Relaxed structures: P63/mmc Zr(0001) on P4/nmm Ba2OTe(001)

17 cells of Zr(0001) on 6 of Ba2OTe(001), with [7-5-20] along [120]; the film is strained by +2.5% and −3.5% in the plane and +0.1% along its normal. The learned potential PET-MAD placed the film on the substrate, for up to three pairs of terminations. DFT then relaxed up to 6 Å on each side of the interface, with the rest of the substrate held and the rest of the film rigid, and the same atoms of each slab alone.

The interface (Ba48O24Te24Zr85), relaxed in r2SCAN+rVV10:
181
Lattice="5.0417 10.0835 0 -10.0835 10.0835 0 0 0 43.2" pbc="T T F"
Ba 0.003 2.524 6.7
Ba -5.038 7.565 6.7
Ba 0.003 7.565 6.7
Ba -5.038 12.607 6.7
Ba 0.003 12.607 6.7
Ba -5.038 17.649 6.7
Te -2.519 5.045 7.021
Te 2.523 5.045 7.021
Te -7.561 10.087 7.021
Te -2.519 10.087 7.021
Te 2.523 10.087 7.021
Te -2.519 15.128 7.021
O 0.005 2.526 9.08
O -5.037 7.567 9.08
O 0.005 7.567 9.08
O -5.037 12.609 9.08
O 0.005 12.609 9.08
O -5.037 17.651 9.08
Ba -0.006 5.042 9.986
Ba -2.528 7.563 9.981
Ba 2.514 7.563 9.981
Ba -5.048 10.083 9.986
Ba -0.006 10.083 9.986
Ba 5.036 10.083 9.986
Ba -7.57 12.605 9.981
Ba -2.528 12.605 9.981
Ba 2.514 12.605 9.981
Ba -5.048 15.125 9.986
Ba -0.006 15.125 9.986
Ba -2.528 17.646 9.981
O -2.521 5.042 10.862
O 2.521 5.042 10.862
O -7.563 10.084 10.862
O -2.521 10.084 10.862
O 2.521 10.084 10.862
O -2.521 15.125 10.862
Te 0 2.521 12.947
Te -5.042 7.563 12.947
Te 0 7.563 12.947
Te -5.042 12.604 12.947
Te 0 12.604 12.947
Te -5.042 17.646 12.947
Ba -2.521 5.042 13.301
Ba 2.521 5.042 13.301
Ba -7.563 10.084 13.301
Ba -2.521 10.084 13.301
Ba 2.521 10.084 13.301
Ba -2.521 15.125 13.301
Ba 0 2.521 16.615
Ba -5.042 7.563 16.615
Ba 0 7.563 16.615
Ba -5.042 12.604 16.615
Ba 0 12.604 16.615
Ba -5.042 17.646 16.615
Te -2.521 5.042 16.969
Te 2.521 5.042 16.969
Te -7.563 10.084 16.969
Te -2.521 10.084 16.969
Te 2.521 10.084 16.969
Te -2.521 15.125 16.969
O 0 2.521 19.054
O -5.042 7.563 19.054
O 0 7.563 19.054
O -5.042 12.604 19.054
O 0 12.604 19.054
O -5.042 17.646 19.054
Ba 2.512 7.626 19.841
Ba 0.015 5.031 19.895
Ba -2.554 7.507 19.936
Ba -7.518 7.609 19.913
Ba -5.005 10.088 19.904
Ba -0.057 10.106 19.945
Ba 2.482 12.575 19.867
Ba -5.013 15.119 19.858
Ba -0.044 15.115 19.95
Ba -10.061 10.113 19.98
Ba -7.515 12.626 19.962
Ba -2.534 12.625 20
O -2.457 4.954 20.754
O 2.526 5.157 20.756
O -2.513 10.011 20.764
O -7.59 10.131 20.8
O 2.544 10.062 20.829
O -2.579 15.236 20.773
Te -5.015 7.483 22.806
Te -0.205 12.584 22.823
Te -4.949 12.724 22.804
Ba -2.643 4.897 23.23
Ba -7.441 15.244 23.21
Ba -2.662 9.999 23.284
Ba -7.236 10.168 23.292
Ba 2.351 10.29 23.324
Ba -2.494 15.203 23.318
Te 0.218 2.531 23.579
Te -0.104 7.492 23.695
Te -5.058 18.001 23.997
Zr -5.123 7.44 25.902
Zr -0.816 12.185 25.873
Zr -4.598 12.732 25.89
Zr -9.7 10.755 26.208
Zr 0.054 9.28 26.349
Zr -0.81 3.763 26.353
Zr 1.256 6.218 26.41
Zr -2.014 6.741 26.391
Zr -7.661 13.231 26.403
Zr -5.527 15.604 26.409
Zr -3.199 17.922 26.406
Zr -4.026 4.454 26.494
Zr 3.296 8.52 26.512
Zr -3.089 10.033 26.611
Zr -6.4 10.295 26.621
Zr 2.161 11.452 26.649
Zr -2.26 15.012 26.628
Zr -0.993 1.861 28.834
Zr -0.212 7.285 28.796
Zr -3.45 7.876 28.782
Zr 0.594 12.65 28.85
Zr -2.56 13.046 28.791
Zr -5.778 13.703 28.811
Zr -4.855 19.092 28.8
Zr 0.992 4.269 28.851
Zr -2.205 4.822 28.922
Zr -5.436 5.565 28.856
Zr 3.105 6.593 28.884
Zr -6.624 8.365 28.907
Zr -1.258 10.257 28.93
Zr -7.985 11.389 28.884
Zr -3.809 16.146 28.934
Zr 1.871 9.546 28.987
Zr -4.63 10.863 29.005
Zr 0.392 0.867 31.474
Zr -0.794 3.833 31.474
Zr -4.057 4.426 31.474
Zr 1.282 6.205 31.474
Zr -1.981 6.798 31.474
Zr -5.243 7.391 31.474
Zr 3.358 8.578 31.474
Zr 0.095 9.171 31.474
Zr -3.167 9.764 31.474
Zr -6.429 10.357 31.474
Zr 2.171 11.543 31.474
Zr -1.091 12.137 31.474
Zr -4.353 12.73 31.474
Zr -7.615 13.323 31.474
Zr -2.277 15.102 31.474
Zr -5.539 15.695 31.474
Zr -3.464 18.068 31.474
Zr -1.078 1.964 34.086
Zr 0.998 4.336 34.086
Zr -2.265 4.929 34.086
Zr 3.074 6.709 34.086
Zr -0.189 7.302 34.086
Zr -3.451 7.895 34.086
Zr -6.713 8.488 34.086
Zr 1.887 9.675 34.086
Zr -1.375 10.268 34.086
Zr -4.637 10.861 34.086
Zr -7.9 11.454 34.086
Zr 0.701 12.64 34.086
Zr -2.561 13.233 34.086
Zr -5.824 13.826 34.086
Zr -0.485 15.606 34.086
Zr -3.748 16.199 34.086
Zr -4.934 19.165 34.086
Zr 0.391 0.899 36.512
Zr -0.795 3.865 36.512
Zr -4.058 4.458 36.512
Zr 1.281 6.237 36.512
Zr -1.982 6.83 36.512
Zr -5.244 7.424 36.512
Zr 3.357 8.61 36.512
Zr 0.094 9.203 36.512
Zr -3.168 9.796 36.512
Zr -6.43 10.389 36.512
Zr 2.17 11.576 36.512
Zr -1.092 12.169 36.512
Zr -4.354 12.762 36.512
Zr -7.617 13.355 36.512
Zr -2.278 15.134 36.512
Zr -5.54 15.728 36.512
Zr -3.465 18.1 36.512

The strained slab of P63/mmc Zr(0001) alone (Zr85), relaxed in r2SCAN+rVV10:
85
Lattice="5.0417 10.0835 0 -10.0835 10.0835 0 0 0 24" pbc="T T F"
Zr 0.398 0.821 6.959
Zr -0.777 3.786 6.961
Zr -4.047 4.376 6.958
Zr 1.284 6.159 6.959
Zr -1.962 6.755 6.959
Zr -5.235 7.349 6.96
Zr 3.369 8.543 6.961
Zr 0.11 9.117 6.96
Zr -3.163 9.726 6.958
Zr -6.408 10.307 6.961
Zr 2.179 11.5 6.96
Zr -1.071 12.095 6.961
Zr -4.347 12.679 6.958
Zr -7.606 13.287 6.959
Zr -2.268 15.061 6.961
Zr -5.519 15.647 6.96
Zr -3.451 18.019 6.959
Zr -1.07 1.883 9.367
Zr 1.007 4.257 9.368
Zr -2.255 4.85 9.367
Zr 3.082 6.629 9.366
Zr -0.178 7.222 9.369
Zr -3.442 7.817 9.367
Zr -6.703 8.408 9.367
Zr 1.896 9.596 9.368
Zr -1.366 10.188 9.367
Zr -4.626 10.781 9.369
Zr -7.891 11.375 9.366
Zr 0.713 12.561 9.369
Zr -2.554 13.155 9.367
Zr -5.813 13.747 9.367
Zr -0.475 15.526 9.367
Zr -3.737 16.12 9.368
Zr -4.923 19.086 9.369
Zr 0.403 0.821 12.002
Zr -0.783 3.787 12.002
Zr -4.045 4.38 12.002
Zr 1.293 6.16 12.002
Zr -1.969 6.753 12.002
Zr -5.232 7.346 12.002
Zr 3.369 8.532 12.002
Zr 0.107 9.125 12.002
Zr -3.156 9.719 12.002
Zr -6.418 10.312 12.002
Zr 2.183 11.498 12.002
Zr -1.08 12.091 12.002
Zr -4.342 12.684 12.002
Zr -7.604 13.277 12.002
Zr -2.266 15.057 12.002
Zr -5.528 15.65 12.002
Zr -3.452 18.023 12.002
Zr -1.067 1.918 14.613
Zr 1.009 4.291 14.613
Zr -2.253 4.884 14.613
Zr 3.085 6.663 14.613
Zr -0.177 7.256 14.613
Zr -3.44 7.849 14.613
Zr -6.702 8.443 14.613
Zr 1.899 9.629 14.613
Zr -1.364 10.222 14.613
Zr -4.626 10.815 14.613
Zr -7.888 11.408 14.613
Zr 0.712 12.595 14.613
Zr -2.55 13.188 14.613
Zr -5.812 13.781 14.613
Zr -0.474 15.56 14.613
Zr -3.736 16.154 14.613
Zr -4.923 19.119 14.613
Zr 0.402 0.853 17.039
Zr -0.784 3.819 17.039
Zr -4.046 4.412 17.039
Zr 1.292 6.192 17.039
Zr -1.97 6.785 17.039
Zr -5.233 7.378 17.039
Zr 3.368 8.564 17.039
Zr 0.106 9.158 17.039
Zr -3.157 9.751 17.039
Zr -6.419 10.344 17.039
Zr 2.182 11.53 17.039
Zr -1.081 12.123 17.039
Zr -4.343 12.716 17.039
Zr -7.605 13.309 17.039
Zr -2.267 15.089 17.039
Zr -5.529 15.682 17.039
Zr -3.453 18.055 17.039
